Relaxed structures: amorphous SiO2/HfO2 with an oxide layer of 75% Na and 25% Be

Each slab has the added oxide between SiO2 below and HfO2 above. Learned potentials melted, quenched and relaxed it. DFT then relaxed only its middle, for up to 12 steps.

A slab (Be2Hf24Na6O101Si24), relaxed in r2SCAN:
157
Lattice="10.5 0 0 0 10.5 0 0 0 28" pbc="T T F"
O 5.676 0.878 5.244
O 5.989 3.707 5.376
O 4.788 8.552 5.46
O 7.83 5.786 5.651
O 5.156 6.067 6.006
Si 5.959 2.256 6.126
O -0.001 6.681 6.099
O 2.629 6.923 6.138
Si 5.198 10.013 6.063
Si 6.423 5.077 6.152
Si 4.192 7.309 6.366
O 2.158 2.069 6.52
O 1.403 4.589 6.515
Si 8.938 6.659 6.506
O 8.448 8.192 6.499
O 8.978 0.225 6.734
O 7.445 2.252 6.749
O 3.774 10.405 6.732
Si 1.363 6.176 6.839
O 10.113 2.678 7.042
O 6.44 9.789 7.084
O 4.737 2.256 7.226
Si 1.163 3.161 7.202
Si 3.377 1.341 7.316
Si 8.837 1.728 7.347
Si 8.029 9.513 7.292
O 6.666 4.734 7.746
O 8.926 6.031 8.017
O 4.245 7.67 7.963
O 1.363 6.406 8.466
O 6.693 7.176 8.587
Si 7.486 5.762 8.7
O 2.813 1.052 8.813
O 1.645 3.34 8.758
O 8.263 9.516 8.902
O 8.643 1.626 8.954
Si 5.213 7.354 9.204
Si 2.211 2.221 9.748
Si 8.344 0.319 9.927
Si 1.415 7.024 9.984
O 1.644 8.553 9.99
O 4.851 6.074 10.113
O 7.745 5.346 10.183
O 5.31 8.628 10.274
Na 9.275 3.841 10.525
Na 8.59 7.646 10.506
O 1.15 1.403 10.583
O 3.315 2.934 10.641
O 6.986 0.714 10.778
O 0.045 6.507 10.846
O 9.585 10.143 10.763
O 2.468 6.159 10.949
Na 2.896 9.968 10.89
Si 0.074 0.681 11.547
Si 3.969 6.081 11.483
O 9.489 1.843 11.763
Si 5.561 8.53 11.895
Si 6.217 1.043 12.216
Si 3.666 3.168 12.198
O 7.027 8.007 12.328
O 4.924 2.095 12.392
O 4.176 4.72 12.37
O 4.435 7.42 12.364
Si 0.129 6.538 12.486
O 5.434 10.066 12.506
O 1.104 10.455 12.607
O 0.935 7.86 12.929
O 2.264 2.989 13.041
Be 8.851 2.085 13.121
O 0.705 5.142 13.075
O 9.132 6.73 13.076
O 7.337 1.515 13.287
Si 7.652 7.188 13.65
Si 0.545 9.279 13.654
O 9.507 9.753 13.713
O 9.887 3.02 13.819
Si 0.9 3.668 13.802
O 6.912 5.9 14.114
Na 8.937 4.962 14.8
O 7.825 8.27 14.904
Na 6.526 0.295 15.106
Be 8.954 9.364 15.052
Na 5.053 5.55 15.196
O 1.031 9.089 15.162
O 1.253 3.8 15.338
O 9.025 9.81 16.53
O 3.413 4.575 16.732
O 6.211 1.764 16.812
O 9.576 1.865 16.827
O 2.819 7.117 16.769
O 6.252 4.258 16.891
O 9.486 4.379 16.935
O 6.053 7.01 16.865
O 9.714 7.264 16.873
O 6.06 9.526 16.879
O 2.676 2.017 16.984
Hf 1.14 8.246 17.022
O 2.843 9.61 17.046
Hf 0.784 2.973 17.107
Hf 7.8 8.161 17.142
Hf 4.496 2.987 17.304
Hf 7.894 2.982 17.37
Hf 4.436 8.252 17.388
Hf 9.59 0.334 18.302
Hf 2.783 5.611 18.317
Hf 6.165 0.354 18.434
Hf 2.633 0.509 18.426
Hf 6.179 5.611 18.428
Hf 9.749 5.761 18.376
O 1.045 6.731 18.506
O 0.815 1.456 18.584
O 7.922 6.71 18.59
O 0.751 9.448 18.648
O 4.454 1.482 18.704
O 7.906 1.486 18.73
O 1.03 4.224 18.693
O 4.43 6.759 18.777
O 7.906 9.418 18.824
O 4.5 4.178 18.933
O 7.863 4.204 18.934
O 4.522 9.475 18.958
O 2.682 0.104 20.531
O 6.182 0.107 20.531
O 9.674 0.109 20.532
O 2.683 5.354 20.53
O 6.18 5.357 20.53
O 9.674 5.358 20.53
O 2.687 2.828 20.722
O 6.187 2.83 20.727
O 9.686 2.832 20.728
O 2.687 8.079 20.723
O 6.188 8.081 20.728
O 9.685 8.083 20.728
Hf 0.936 3.944 21.014
Hf 4.436 3.946 21.014
Hf 7.935 3.948 21.017
Hf 0.937 9.194 21.015
Hf 4.438 9.195 21.016
Hf 7.935 9.198 21.019
Hf 2.687 1.359 22.114
Hf 6.186 1.36 22.117
Hf 9.685 1.362 22.117
Hf 2.687 6.608 22.113
Hf 6.187 6.608 22.116
Hf 9.685 6.611 22.116
O 0.933 0.066 22.484
O 4.437 0.065 22.487
O 7.932 0.069 22.491
O 0.939 2.506 22.541
O 4.434 2.507 22.541
O 7.938 2.51 22.543
O 0.933 5.315 22.482
O 4.436 5.314 22.486
O 7.931 5.318 22.489
O 0.939 7.756 22.54
O 4.436 7.756 22.542
O 7.938 7.759 22.543

A slab (Be2Hf24Na6O101Si24), relaxed in r2SCAN:
157
Lattice="10.5 0 0 0 10.5 0 0 0 28" pbc="T T F"
O 1.223 1.496 5.307
O 0.797 4.043 5.3
O 8.543 4.627 5.276
O 10.306 6.548 5.298
O 5.775 4.204 5.537
O 3.434 2.932 5.591
O 0.224 9.252 5.635
Si 10.056 5 5.78
Si 1.808 2.898 5.916
Si 1.114 0.074 6.088
Si 7.151 4.893 6.1
O 6.842 6.506 6.132
O 2.092 7.518 6.128
O 2.669 10.062 6.141
Si 0.482 7.724 6.18
O 4.549 8.046 6.438
Si 4.738 3.371 6.494
Si 3.081 8.616 6.776
Si 5.918 7.465 7.069
O 5.706 2.26 7.264
O 10.038 4.964 7.411
O 0.391 0.531 7.456
O 7.397 4.171 7.546
O 8.363 1.619 7.641
O 1.788 3.089 7.553
O 6.677 8.809 7.551
O 4.088 4.281 7.69
O 0.072 7.45 7.755
Si 7.131 2.637 8.031
Si 9.507 0.617 8.264
O 2.691 8.867 8.341
Si 2.647 4.184 8.426
O 1.87 5.605 8.415
Si 0.286 5.98 8.436
O 5.611 6.534 8.361
O 8.942 9.605 8.368
Si 7.537 9.067 8.896
O 7.002 2.473 9.614
O 9.544 1.291 9.771
O 10.066 5.787 9.848
O 7.421 7.722 9.818
Si 5.88 7.132 9.857
Si 3.259 8.775 9.857
O 6.922 10.216 9.86
O 2.989 3.751 9.955
O 4.845 8.383 9.981
Si 8.357 2.121 10.528
O 2.491 7.566 10.549
O 3.037 10.206 10.592
Na 5.154 3.42 10.681
O 0.658 3.543 10.857
O 8.684 3.637 10.909
Si 9.969 4.622 10.974
O 5.826 6.087 11.082
O 5.192 1.095 11.296
Si 6.554 0.19 11.373
Si 2.159 3.661 11.525
Si 3.653 0.714 11.703
O 7.759 1.242 11.753
O 2.914 2.131 11.783
O 2.269 5.325 11.777
Si 2.492 6.891 12.025
O 9.757 5.41 12.345
O 6.342 9.543 12.465
Si 5.203 5.838 12.609
O 4.744 4.341 12.762
O 3.994 6.941 12.766
Na 7.987 7.864 12.783
O 1.496 7.778 12.879
O 3.849 10.362 13.135
O 1.588 3.568 13.227
Be 5.247 9.578 13.58
O 6.332 6.282 13.763
Hf 10.135 4.67 14.114
Be 2.671 10.297 14.24
O 1.976 1.105 14.304
Na 4.671 2.617 14.295
O 9.397 8.492 14.297
Si 1.416 2.55 14.535
Na 3.097 5.176 14.563
O 0.922 5.929 14.738
Hf 0.607 7.903 14.693
O 10.33 2.796 14.781
O 8.375 5.077 14.94
O 5.457 9.278 15.032
Si 6.835 5.477 15.116
O 2.182 9.188 15.194
O 5.827 4.23 15.386
O 2.279 3.315 15.711
Na 8.925 9.895 16.133
O 6.754 6.127 16.654
O 6.886 0.767 16.78
O 0.23 8.259 16.859
Hf 5.683 9.672 16.896
O 0.42 0.497 16.952
O 0.345 5.614 17.124
O 3.715 10.466 17.139
Na 8.843 4.614 17.229
O 3.594 5.38 17.165
Hf 1.792 9.625 17.155
Hf 5.478 4.358 17.39
Hf 1.693 4.19 17.464
O 4.631 2.652 17.597
O 7.457 8.768 17.617
O 10.396 3.216 17.717
O 7.152 3.505 18.128
O 5.066 8.062 18.121
Hf 0.294 6.96 18.445
Hf 7.151 1.592 18.529
Hf 7.043 7.13 18.487
O 2.153 8.08 18.465
Hf 3.644 1.339 18.641
Hf 0.264 1.57 18.595
Hf 3.647 6.778 18.646
O 2.137 2.709 18.729
O 8.869 6.32 18.929
O 1.895 0.222 19.103
O 5.497 0.474 19.121
O 8.908 0.771 19.064
O 1.877 5.611 19.147
O 5.466 5.651 19.084
O 0.165 1.665 20.756
O 3.672 1.662 20.75
O 7.177 1.662 20.751
O 0.175 6.917 20.765
O 3.681 6.917 20.756
O 7.176 6.915 20.76
O 3.675 4.388 20.941
O 3.671 9.636 20.95
O 0.172 4.391 20.954
O 7.175 4.387 20.95
O 0.17 9.637 20.956
O 7.175 9.634 20.952
Hf 1.921 0.254 21.239
Hf 5.424 0.25 21.233
Hf 8.921 0.254 21.24
Hf 1.926 5.507 21.24
Hf 5.425 5.506 21.238
Hf 8.923 5.507 21.246
Hf 0.171 2.919 22.34
Hf 3.673 2.919 22.332
Hf 7.172 2.914 22.337
Hf 0.172 8.17 22.35
Hf 3.674 8.168 22.343
Hf 7.173 8.167 22.346
O 1.921 1.627 22.707
O 5.424 1.623 22.702
O 8.919 1.624 22.713
O 1.931 6.875 22.715
O 5.424 6.872 22.716
O 8.922 6.874 22.722
O 1.926 4.067 22.762
O 5.42 4.064 22.763
O 8.921 4.066 22.77
O 1.922 9.318 22.77
O 5.423 9.316 22.766
O 8.921 9.318 22.774

A slab (Be2Hf24Na6O101Si24), relaxed in r2SCAN:
157
Lattice="10.5 0 0 0 10.5 0 0 0 28" pbc="T T F"
O 4.267 8.167 5.223
O 5.078 5.465 5.276
O 4.216 2.88 5.351
O 3.462 0.288 5.466
O 1.594 2.156 5.745
O 9.48 2.924 5.663
O 6.843 3.628 5.715
Si 5.203 6.975 5.902
O 1.657 8.867 5.862
Si 3.172 1.799 6.022
Si 5.261 3.991 5.976
O 6.788 7.422 6.004
Si 3.259 9.254 5.973
O 10.28 0.239 6.098
O 8.656 5.58 6.185
O 9.494 8.159 6.234
Si 0.085 1.847 6.294
Si 8.335 3.964 6.29
Si 0.212 9.227 6.585
Si 8.275 7.118 6.666
O 4.516 6.729 7.342
O 3.715 9.208 7.543
O 3.427 1.845 7.633
O 4.916 3.97 7.588
O 0.013 2.103 7.896
O 8.313 3.641 7.87
O 0.502 9.185 8.204
O 8.092 7.309 8.286
Si 3.869 7.798 8.341
Si 4.4 2.756 8.562
Si 9.313 2.744 8.764
O 2.362 7.375 8.769
O 5.733 1.923 8.957
O 10.477 6.791 9.271
Si 0.983 8.064 9.32
Na 1.469 4.974 9.527
O 4.842 8.046 9.588
O 8.235 1.894 9.67
Si 8.842 6.839 9.653
O 3.782 3.546 9.841
O 10.165 3.483 9.949
Si 6.714 2.058 10.229
O 8.334 5.56 10.349
O 8.748 8.212 10.541
O 6.22 3.494 10.934
O 4.932 5.803 10.883
O 1.288 8.432 10.877
Si 4.755 4.21 11.021
Si 4.979 7.427 11.075
O 6.364 0.908 11.27
Si 10.498 3.108 11.518
O 1.384 4.028 11.641
O 0.32 1.559 11.74
O 6.383 7.818 11.747
O 3.705 7.958 11.905
Si 7.942 8.306 11.922
Si 2.288 8.724 12.175
Na 7.463 5.237 12.264
O 2.366 10.304 12.304
Be 1.648 1.138 12.368
O 3.975 3.955 12.391
O 8.068 9.825 12.402
Si 6.97 0.498 12.744
O 9.492 3.697 12.681
Si 2.439 3.717 12.885
O 8.653 7.327 13.019
O 7.946 1.72 13.186
O 2.325 2.183 13.281
Na 0.079 5.926 13.327
O 1.792 8.1 13.622
O 5.875 0.063 13.742
Na 3.877 0.678 13.775
Na 9.791 0.122 13.898
Si 8.572 3.01 13.94
O 1.967 4.783 13.981
O 7.457 4.124 14.275
Si 8.419 7.443 14.701
O 4.503 5.427 14.95
O 6.889 6.94 14.856
O 8.548 9.024 15.048
O 9.48 2.434 15.143
Si 1.986 8.696 15.212
O 9.562 6.456 15.283
O 3.374 9.541 15.321
Na 6.038 9.207 15.428
Hf 6.258 5.184 15.629
O 0.624 9.449 15.571
Hf 2.663 5.439 15.702
O 2.306 7.401 16.228
Be 3.79 10.498 16.442
O 5.979 3.462 16.727
O 0.909 5.06 16.712
O 5.179 0.603 16.841
O 8.02 0.568 16.927
O 2.77 1.057 16.89
Hf 9.375 9.33 16.916
O 3.196 3.997 16.963
O 8.571 4.186 17.125
O 8.191 7.572 17.097
Hf 9.356 2.176 17.202
Hf 9.648 6 17.401
Hf 4.391 2.384 17.454
O 6.106 5.856 17.617
O 10.417 0.387 17.71
O 0.068 7.934 17.757
O 0.532 2.667 18.233
O 5.717 9.104 18.326
Hf 6.7 0.377 18.458
Hf 1.665 0.807 18.51
Hf 7.023 4.029 18.486
Hf 1.74 4.262 18.5
Hf 1.804 7.502 18.565
Hf 6.882 7.55 18.556
O 5.721 2.269 18.915
O 8.253 2.351 18.93
O 3.04 5.932 18.94
O 2.517 9.396 18.866
O 2.978 2.427 19.043
O 0.457 5.804 18.986
O 8.21 9.372 18.961
O 8.199 5.818 19.057
O 1.785 0.615 20.639
O 7.035 0.612 20.64
O 1.785 4.113 20.641
O 7.032 4.115 20.641
O 1.785 7.614 20.638
O 7.035 7.61 20.639
O 4.312 0.615 20.84
O 9.565 0.611 20.839
O 4.312 4.117 20.839
O 9.562 4.109 20.84
O 4.313 7.615 20.837
O 9.563 7.612 20.837
Hf 3.202 2.365 21.124
Hf 8.452 2.36 21.125
Hf 3.201 5.866 21.124
Hf 8.452 5.861 21.124
Hf 3.202 9.364 21.124
Hf 8.453 9.363 21.124
Hf 0.541 0.61 22.227
Hf 5.787 0.613 22.226
Hf 0.538 4.109 22.227
Hf 5.787 4.114 22.227
Hf 0.537 7.61 22.225
Hf 5.79 7.613 22.226
O 1.836 2.362 22.597
O 7.083 2.362 22.596
O 1.836 5.864 22.598
O 7.087 5.865 22.598
O 9.896 5.861 22.649
O 1.836 9.362 22.597
O 7.085 9.365 22.596
O 4.642 2.366 22.652
O 9.895 2.36 22.652
O 4.645 5.867 22.651
O 4.644 9.363 22.651
O 9.895 9.361 22.651

A slab (Be2Hf24Na6O101Si24), relaxed in r2SCAN:
157
Lattice="10.5 0 0 0 10.5 0 0 0 28" pbc="T T F"
O 6.141 0.869 5.262
O 5.346 5.989 5.44
O 4.824 8.987 5.383
O 8.602 1.873 5.549
O 6.362 3.542 5.489
O 3.577 0.885 5.883
Si 7.016 2.098 5.889
Si 4.957 0.007 5.99
O 0.947 1.643 6.023
O 10.083 3.88 6.012
O 1.465 5.712 6.117
O 9.335 6.486 6.073
Si 5.143 7.518 6.05
Si 9.977 2.309 6.358
Si 5.979 4.816 6.419
O 6.708 7.78 6.53
Si 10.425 5.354 6.569
Si 2.174 0.802 6.703
O 1.809 9.721 6.675
Si 7.979 6.825 6.949
O 3.753 7.246 6.913
O 7.331 5.355 7.138
Si 2.366 6.455 7.267
O 6.782 2.084 7.502
O 5.356 10.391 7.588
O 5.014 4.557 7.699
O 1.222 7.476 7.813
O 9.706 1.882 7.904
Si 1.21 9.049 8.022
O 10.347 5.186 8.184
O 2.41 1.189 8.299
O 8.545 7.534 8.268
O 10.334 9.829 8.298
Si 6.513 0.741 8.359
O 2.702 5.34 8.394
O 7.905 10.429 8.377
Si 9.359 0.531 8.739
Si 4.13 4.897 9.015
O 2.192 9.304 9.295
Si 2.563 0.327 9.687
Na 7.189 3.838 9.73
O 6.227 1.331 9.823
Si 10.013 5.252 9.795
Si 8.759 7.318 9.831
O 4.819 6.119 9.872
O 4.008 3.65 10.07
O 8.327 5.768 10.056
O 10.323 6.986 10.106
O 9.424 0.782 10.321
O 9.368 3.664 10.346
O 3.981 0.289 10.408
O 8.039 8.542 10.579
O 1.515 0.878 10.769
O 0.825 4.788 10.821
Si 5.344 0.798 11.087
Si 0.069 0.766 11.451
Si 4.922 6.344 11.54
Na 1.521 6.911 11.619
Si 4.303 3.564 11.714
Si 10.317 3.781 11.669
O 6.127 10.047 11.737
O 6.176 7.348 11.917
Si 7.048 8.706 11.855
O 5.071 2.126 11.971
O 5.359 4.782 11.987
O 10.465 2.204 12.267
O 3.621 6.815 12.267
O 10.42 9.976 12.394
O 2.963 3.701 12.597
O 9.873 4.573 12.975
O 8.057 8.846 13.118
O 10.241 7.357 13.174
Si 9.711 8.865 13.402
Be 9.889 5.932 13.776
Be 0.061 2.09 13.999
Si 2.633 3.491 14.234
O 1.413 2.488 14.403
Na 8.315 3.719 14.423
O 9.314 1.604 14.642
Na 3.701 6.832 14.602
O 3.977 2.819 14.773
O 5.97 0.519 14.859
O 9.858 9.346 14.917
O 2.34 4.879 15.046
O 9.24 5.723 15.131
Na 7.887 7.645 15.062
O 6.38 4.198 15.389
Hf 5.62 2.301 15.641
Hf 9.176 0.33 16.156
O 4.447 8.482 16.25
Hf 5.714 9.915 16.543
Na 2.397 10.338 16.508
O 7.656 9.344 16.606
O 7.511 1.539 16.706
O 0.438 0.959 16.865
O 4.399 0.984 16.872
O 4.129 5.946 16.912
O 0.7 6.634 16.913
O 7.547 6.689 16.971
Hf 2.179 5.162 17.108
Hf 6.099 5.197 17.141
Hf 9.406 5.513 17.087
O 0.269 4.044 17.426
O 5.504 3.317 17.669
O 7.926 4.265 17.84
O 2.638 3.396 17.913
O 2.452 8.789 18.179
O 9.61 9.07 18.212
Hf 0.727 2.237 18.317
Hf 4.16 7.635 18.261
Hf 7.787 8.116 18.393
O 5.84 8.89 18.436
Hf 4.068 2.08 18.51
Hf 7.506 2.421 18.477
Hf 0.723 7.91 18.497
O 9.325 1.588 18.872
O 2.387 6.303 18.89
O 5.774 6.287 18.919
O 9.377 6.572 18.89
O 2.331 1.106 18.955
O 5.922 1.217 19.018
O 0.623 2.392 20.569
O 4.116 2.395 20.567
O 7.624 2.392 20.566
O 0.621 7.642 20.564
O 4.116 7.644 20.564
O 7.624 7.642 20.561
O 0.627 5.114 20.76
O 4.124 5.118 20.759
O 7.626 5.116 20.754
O 0.626 10.365 20.759
O 4.124 10.369 20.758
O 7.626 10.367 20.76
Hf 5.877 6.234 21.045
Hf 9.377 6.233 21.047
Hf 2.374 0.986 21.052
Hf 5.876 0.984 21.05
Hf 9.376 0.984 21.052
Hf 2.374 6.235 21.05
Hf 7.627 3.65 22.147
Hf 0.625 8.897 22.149
Hf 4.124 8.901 22.148
Hf 7.625 8.896 22.147
Hf 0.626 3.649 22.153
Hf 4.124 3.651 22.15
O 2.374 2.359 22.523
O 5.874 2.36 22.518
O 9.375 2.357 22.522
O 2.372 7.608 22.52
O 5.875 7.608 22.513
O 9.374 7.605 22.516
O 2.377 4.801 22.58
O 5.878 4.8 22.574
O 9.374 4.799 22.576
O 5.875 10.048 22.577
O 9.376 10.047 22.578
O 2.376 10.05 22.578

A slab (Be2Hf24Na6O101Si24), relaxed in r2SCAN:
157
Lattice="10.5 0 0 0 10.5 0 0 0 28" pbc="T T F"
O 1.266 4.502 5.198
O 0.423 7.21 5.306
O 9.204 5.132 5.375
O 2.024 1.841 5.523
O 6.231 4.824 5.563
O 7.524 7.031 5.631
O 1.295 9.807 5.591
O 9.134 9.117 5.746
O 6.347 9.361 5.713
Si 0.225 5.643 5.762
O 3.734 3.728 5.907
Si 2.143 3.384 6.027
Si 7.704 5.474 5.969
Si 0.193 8.676 6.031
O 3.873 10.435 6.115
Si 7.675 8.526 6.193
Si 2.305 0.413 6.257
Si 4.957 4.532 6.591
Si 5.14 9.681 6.788
O 4.251 5.845 7.23
O 0.579 5.734 7.356
O 7.866 5.01 7.518
O 4.654 8.32 7.527
O 1.551 3.405 7.569
O 0.396 8.59 7.623
O 2.048 0.667 7.84
O 5.615 3.677 7.808
O 7.579 8.41 7.818
O 5.914 10.472 7.99
O 7.849 2.363 8.257
Si 7.139 3.821 8.337
Si 4.088 7.032 8.317
Si 1.022 4.642 8.48
O 2.556 7.418 8.667
Si 7.001 9.549 8.813
Si 1.189 8.236 8.971
O 8.277 10.498 9.227
Si 2.368 0.235 9.371
O 2.348 4.873 9.402
Si 8.52 1.562 9.588
O 10.284 4.758 9.56
O 4.854 6.572 9.631
O 3.829 10.079 9.621
O 1.352 9.579 9.838
O 6.891 4.275 9.865
O 0.184 7.339 9.857
O 10.047 1.944 10.049
O 6.234 8.994 10.101
Na 5.205 2.058 10.195
O 2.12 1.519 10.277
Si 10.024 6.055 10.622
O 8.372 6.243 10.662
Si 4.83 9.478 10.786
O 7.582 1.871 10.872
Si 2.757 4.396 10.92
Si 0.856 2.151 11.069
Si 7.247 5.204 11.145
O 3.996 3.482 11.165
Si 4.556 6.598 11.228
O 1.351 3.658 11.458
O 4.318 8.168 11.602
O 5.071 0.223 11.699
O 3.197 5.833 11.673
O 5.931 5.928 11.816
O 0.004 6.047 12.122
O 7.811 4.147 12.266
Si 7.578 2.524 12.387
O 0.661 1.409 12.468
Na 10.436 8.299 12.834
O 6.112 2.209 12.931
Be 5.465 0.826 12.978
O 8.781 1.927 13.259
Na 4.547 3.821 13.354
Na 10.328 4.319 13.57
Si 10.216 1.273 13.826
O 10.169 10.213 14.159
O 5.234 0.184 14.359
O 0.176 2.295 15.004
Be 5.231 9.174 15.079
O 4.035 2.455 15.194
Na 2.107 10.344 15.191
Na 8.153 10.389 15.3
Si 5.286 1.466 15.408
O 6.793 1.986 15.524
O 3.883 8.636 15.476
O 6.587 8.691 15.537
O 4.953 0.871 16.903
O 1.854 3.804 16.937
O 8.879 3.827 16.936
O 1.735 6.559 17.021
O 8.894 6.569 17.005
O 1.645 9.07 17.038
O 1.867 1.267 17.057
O 8.891 1.285 17.111
O 5.308 6.721 17.133
O 8.95 9.064 17.053
Hf 0.127 2.588 17.171
O 5.39 3.646 17.21
Hf 3.403 7.77 17.177
Hf 7.199 7.778 17.181
Hf 3.494 2.673 17.308
Hf 7.278 2.706 17.378
Hf 0.059 7.89 17.527
O 3.699 9.298 18.516
O 6.887 9.346 18.46
Hf 1.834 5.181 18.553
Hf 5.343 5.237 18.576
Hf 8.871 5.21 18.555
Hf 1.809 10.468 18.576
Hf 8.839 10.453 18.576
Hf 5.276 0.015 18.691
O 0.099 4.053 18.725
O 3.554 4.1 18.797
O 7.163 4.147 18.854
O 0.114 1.343 18.971
O 3.582 1.373 19.046
O 7.022 1.364 18.982
O 3.522 6.594 19.016
O 7.124 6.637 19.012
O 0.064 9.313 18.979
O 0.07 6.591 19.066
O 1.821 0.218 20.698
O 5.328 0.214 20.703
O 8.818 0.217 20.701
O 1.826 5.472 20.698
O 5.33 5.464 20.701
O 8.826 5.467 20.698
O 1.827 2.742 20.899
O 5.327 2.739 20.906
O 8.825 2.743 20.902
O 1.825 7.994 20.884
O 5.324 7.988 20.891
O 8.822 7.992 20.888
Hf 0.073 1.628 21.187
Hf 3.574 1.628 21.194
Hf 7.075 1.625 21.195
Hf 0.073 6.877 21.176
Hf 3.572 6.875 21.182
Hf 7.074 6.873 21.182
Hf 1.827 4.214 22.284
Hf 5.328 4.21 22.288
Hf 8.828 4.213 22.286
Hf 1.823 9.458 22.277
Hf 5.325 9.456 22.282
Hf 8.823 9.456 22.28
O 0.075 5.503 22.649
O 0.069 0.247 22.652
O 3.569 0.246 22.656
O 7.072 0.245 22.661
O 0.078 3.062 22.715
O 3.576 3.062 22.72
O 7.078 3.06 22.723
O 3.574 5.501 22.653
O 7.078 5.5 22.656
O 0.074 8.307 22.704
O 3.571 8.306 22.708
O 7.073 8.304 22.708

A slab (Be2Hf24Na6O101Si24), relaxed in r2SCAN:
157
Lattice="10.5 0 0 0 10.5 0 0 0 28" pbc="T T F"
O 7.487 4.775 5.322
O 4.785 4.361 5.432
O 6.222 2.207 5.595
O 2.153 3.563 5.791
O 9.976 4.324 5.756
O 9.567 6.902 5.787
Si 6.265 3.812 5.881
O 1.538 8.068 6.008
O 0.274 1.742 6.081
Si 8.825 5.439 6.085
O 8.296 1.01 6.248
O 9.984 9.557 6.176
O 6.051 10.086 6.154
Si 0.625 3.317 6.326
Si 3.409 4.463 6.314
O 2.889 5.972 6.336
O 4.306 8.141 6.412
Si 10.488 8.053 6.525
Si 6.728 1.001 6.578
Si 9.77 0.587 6.669
Si 2.859 7.511 6.776
Si 5.507 8.925 7.158
O 6.395 3.799 7.501
O 8.242 5.737 7.572
O 6.797 7.999 7.596
O 3.838 4.085 7.849
O 0.604 3.731 7.88
O 6.477 1.127 8.206
O 0.049 7.833 8.177
O 9.853 0.628 8.276
Si 7.15 6.618 8.389
O 2.609 7.785 8.36
Si 5.287 4.387 8.511
O 4.895 9.647 8.476
O 5.663 5.964 8.577
Si 5.985 0.057 9.307
Si 0.645 3.428 9.468
Si 0.187 0.695 9.637
O 1.281 1.904 9.575
Si 0.27 8.372 9.664
O 1.042 9.827 9.662
O 5.409 3.639 9.928
O 7.642 7.029 9.866
O 7.138 9.656 9.919
Si 2.787 7.446 9.971
Na 3.051 0.471 10.111
O 9.685 3.374 10.155
O 1.521 4.461 10.282
O 5.23 0.984 10.409
O 1.221 7.34 10.428
O 3.454 6.059 10.498
O 9.476 8.681 10.525
O 7.491 2.176 10.685
Si 7.879 8.422 10.729
O 3.45 8.663 10.78
O 9.769 0.925 10.943
Si 5.925 2.427 10.869
Si 8.992 2.378 11.273
Si 2.557 4.998 11.398
O 3.391 3.727 11.913
O 2.418 0.081 12.207
O 7.507 8.439 12.235
O 5.579 2.583 12.413
Si 3.15 9.187 12.372
O 1.883 5.655 12.695
Na 0.202 10.073 12.663
O 9.082 2.718 12.791
Na 6.201 6.836 12.895
Na 6.473 10.443 12.9
O 4.611 8.984 13.043
Si 4.476 3.542 13.157
O 2.123 8.179 13.195
Na 1.708 1.843 13.526
O 5.134 4.925 13.566
Si 1.982 6.71 13.955
Be 8.891 1.802 14.127
O 3.676 2.738 14.283
O 10.265 1.04 14.411
O 7.478 1.181 14.421
O 3.347 6.456 14.834
Be 4.922 5.713 14.904
O 0.669 6.717 14.862
O 3.733 0.218 14.967
Hf 4.622 8.905 15.113
O 5.852 7.037 15.167
Na 10.04 8.79 15.181
Si 3.669 1.694 15.605
O 8.843 2.47 16.208
O 5.967 9.778 16.22
O 2.184 2.021 16.253
O 1.196 9.911 16.283
Hf 0.097 1.076 16.409
Hf 7.148 1.116 16.363
O 5.079 2.022 16.373
O 5.071 4.915 16.376
O 1.843 4.825 16.612
O 8.676 5.276 16.61
O 8.832 10.4 16.571
O 3.562 8.413 16.664
Hf 0.13 6.072 16.847
Hf 6.763 6.201 16.967
Hf 3.37 6.256 17.06
O 9.828 7.823 17.164
O 1.713 7.14 17.807
O 7.277 7.869 17.815
Hf 8.783 3.618 17.933
O 0.113 2.434 17.995
O 7.03 2.472 17.969
O 5.054 6.995 17.963
Hf 1.858 9.141 17.971
Hf 1.908 3.416 18.111
Hf 5.195 3.438 18.076
Hf 5.366 8.981 18.137
Hf 8.783 9.167 18.155
O 3.572 2.426 18.456
O 6.944 4.908 18.53
O 10.477 4.929 18.542
O 3.534 4.926 18.591
O 3.599 9.994 18.601
O 0.111 10.133 18.612
O 6.987 10.261 18.581
O 1.8 3.716 20.233
O 5.302 3.713 20.231
O 8.797 3.715 20.23
O 1.804 8.966 20.237
O 5.297 8.964 20.23
O 8.799 8.964 20.233
O 1.8 0.993 20.429
O 5.298 0.992 20.429
O 8.799 0.991 20.427
O 1.8 6.244 20.427
O 5.3 6.241 20.425
O 8.8 6.243 20.427
Hf 0.049 5.131 20.715
Hf 3.55 5.129 20.713
Hf 7.049 5.129 20.714
Hf 0.049 10.38 20.718
Hf 3.548 10.379 20.718
Hf 7.047 10.379 20.715
Hf 1.799 2.466 21.817
Hf 5.299 2.467 21.818
Hf 8.798 2.467 21.815
Hf 1.801 7.715 21.819
Hf 5.3 7.716 21.815
Hf 8.8 7.716 21.818
O 0.049 1.321 22.242
O 3.547 1.32 22.244
O 7.049 1.321 22.24
O 0.046 3.763 22.188
O 3.55 3.761 22.189
O 7.049 3.763 22.191
O 0.051 6.57 22.241
O 3.551 6.568 22.24
O 7.05 6.57 22.239
O 0.048 9.012 22.193
O 3.553 9.011 22.195
O 7.047 9.012 22.19
